Relaxed structures: KGaSe2

Biaxial strain was applied to KGaSe2 in the (001) plane. Positive strain is tensile. Indices refer to the conventional cell of the ordered crystal (C2/c). The atoms and the rest of the lattice relaxed, so that the only stress is the imposed one.

KGaSe2 (C2/c), relaxed in r2SCAN (our DFT code):
{"group": "C2/c", "cell": {"a": 8.44, "b": 10.715, "c": 6.297, "beta": 121.62}, "sites": [["Ga", "4e", 0, 0.4934, 0.75], ["K", "4e", 0, 0.1273, 0.25], ["Se", "8f", 0.1874, 0.3827, 0.1408]]}

KGaSe2 (C2/c), relaxed in WC (GPAW):
{"group": "C2/c", "cell": {"a": 8.303, "b": 10.535, "c": 6.28, "beta": 121.21}, "sites": [["Ga", "4e", 0, 0.4937, 0.75], ["K", "4e", 0, 0.1253, 0.25], ["Se", "8f", 0.1911, 0.3789, 0.1395]]}

KGaSe2 (C2/c), relaxed in LDA (CP2K) (doubtful: it relaxed to a cell whose proportions differ from the given one's by over 8%):
{"group": "C2/c", "cell": {"a": 8.419, "b": 9.877, "c": 6.278, "beta": 123.06}, "sites": [["Ga", "4e", 0, 0.4933, 0.75], ["K", "4e", 0, 0.1153, 0.25], ["Se", "8f", 0.1896, 0.3724, 0.1468]]}

KGaSe2 (C2/c), +0.8% biaxial strain in the (001) plane, relaxed in r2SCAN (our DFT code):
{"group": "C2/c", "cell": {"a": 8.507, "b": 10.801, "c": 6.294, "beta": 121.83}, "sites": [["Ga", "4e", 0, 0.4939, 0.25], ["K", "4e", 0, 0.1281, 0.75], ["Se", "8f", 0.1863, 0.3834, 0.6411]]}

KGaSe2 (C2/c), +0.8% biaxial strain in the (001) plane, relaxed in PBEsol (our DFT code):
{"group": "C2/c", "cell": {"a": 8.367, "b": 10.616, "c": 6.259, "beta": 121.51}, "sites": [["Ga", "4e", 0, 0.4943, 0.25], ["K", "4e", 0, 0.1263, 0.75], ["Se", "8f", 0.1891, 0.3805, 0.64]]}

KGaSe2 (C2/c), +0.8% biaxial strain in the (001) plane, relaxed in LDA (CP2K):
{"group": "C2/c", "cell": {"a": 8.465, "b": 9.981, "c": 6.27, "beta": 123.16}, "sites": [["Ga", "4e", 0, 0.4938, 0.25], ["K", "4e", 0, 0.1166, 0.75], ["Se", "8f", 0.1888, 0.3734, 0.6469]]}

KGaSe2 (C2/c), +1.6% biaxial strain in the (001) plane, relaxed in r2SCAN (our DFT code):
{"group": "C2/c", "cell": {"a": 8.575, "b": 10.887, "c": 6.291, "beta": 122.02}, "sites": [["Ga", "4e", 0, 0.4944, 0.25], ["K", "4e", 0, 0.129, 0.75], ["Se", "8f", 0.1852, 0.3841, 0.6416]]}

KGaSe2 (C2/c), +1.6% biaxial strain in the (001) plane, relaxed in PBEsol (our DFT code):
{"group": "C2/c", "cell": {"a": 8.433, "b": 10.7, "c": 6.256, "beta": 121.72}, "sites": [["Ga", "4e", 0, 0.4947, 0.75], ["K", "4e", 0, 0.127, 0.25], ["Se", "8f", 0.188, 0.3813, 0.1406]]}

KGaSe2 (C2/c), +1.6% biaxial strain in the (001) plane, relaxed in LDA (CP2K):
{"group": "C2/c", "cell": {"a": 8.532, "b": 10.06, "c": 6.266, "beta": 123.33}, "sites": [["Ga", "4e", 0, 0.4944, 0.75], ["K", "4e", 0, 0.1173, 0.25], ["Se", "8f", 0.1877, 0.3742, 0.1472]]}

KGaSe2 (C2/c), +2.4% biaxial strain in the (001) plane, relaxed in r2SCAN (our DFT code):
{"group": "C2/c", "cell": {"a": 8.642, "b": 10.973, "c": 6.289, "beta": 122.22}, "sites": [["Ga", "4e", 0, 0.4948, 0.25], ["K", "4e", 0, 0.13, 0.75], ["Se", "8f", 0.184, 0.3849, 0.6421]]}

KGaSe2 (C2/c), +2.4% biaxial strain in the (001) plane, relaxed in PBEsol (our DFT code):
{"group": "C2/c", "cell": {"a": 8.499, "b": 10.784, "c": 6.255, "beta": 121.94}, "sites": [["Ga", "4e", 0, 0.4951, 0.75], ["K", "4e", 0, 0.1279, 0.25], ["Se", "8f", 0.1869, 0.382, 0.1411]]}

KGaSe2 (C2/c), +2.4% biaxial strain in the (001) plane, relaxed in WC (GPAW):
{"group": "C2/c", "cell": {"a": 8.5, "b": 10.789, "c": 6.272, "beta": 121.83}, "sites": [["Ga", "4e", 0, 0.4952, 0.25], ["K", "4e", 0, 0.1276, 0.75], ["Se", "8f", 0.1878, 0.3813, 0.6411]]}

KGaSe2 (C2/c), +2.4% biaxial strain in the (001) plane, relaxed in LDA (CP2K):
{"group": "C2/c", "cell": {"a": 8.599, "b": 10.139, "c": 6.262, "beta": 123.48}, "sites": [["Ga", "4e", 0, 0.4949, 0.25], ["K", "4e", 0, 0.1182, 0.75], ["Se", "8f", 0.1866, 0.375, 0.6475]]}

KGaSe2 (C2/c), +2.4% biaxial strain in the (001) plane, other dimensions held, relaxed in r2SCAN (our DFT code):
{"group": "C2/c", "cell": {"a": 8.642, "b": 10.973, "c": 6.339, "beta": 122.23}, "sites": [["Ga", "4e", 0, 0.4944, 0.75], ["K", "4e", 0, 0.1301, 0.25], ["Se", "8f", 0.1839, 0.3856, 0.1417]]}

KGaSe2 (C2/c), +2.4% biaxial strain in the (001) plane, other dimensions held, relaxed in PBEsol (our DFT code):
{"group": "C2/c", "cell": {"a": 8.499, "b": 10.784, "c": 6.304, "beta": 121.92}, "sites": [["Ga", "4e", 0, 0.4946, 0.25], ["K", "4e", 0, 0.1281, 0.75], ["Se", "8f", 0.1868, 0.3829, 0.6407]]}

KGaSe2 (C2/c), +2.4% biaxial strain in the (001) plane, other dimensions held, relaxed in LDA (CP2K):
{"group": "C2/c", "cell": {"a": 8.6, "b": 10.139, "c": 6.319, "beta": 123.6}, "sites": [["Ga", "4e", 0, 0.4943, 0.25], ["K", "4e", 0, 0.1187, 0.75], ["Se", "8f", 0.1865, 0.3759, 0.6474]]}
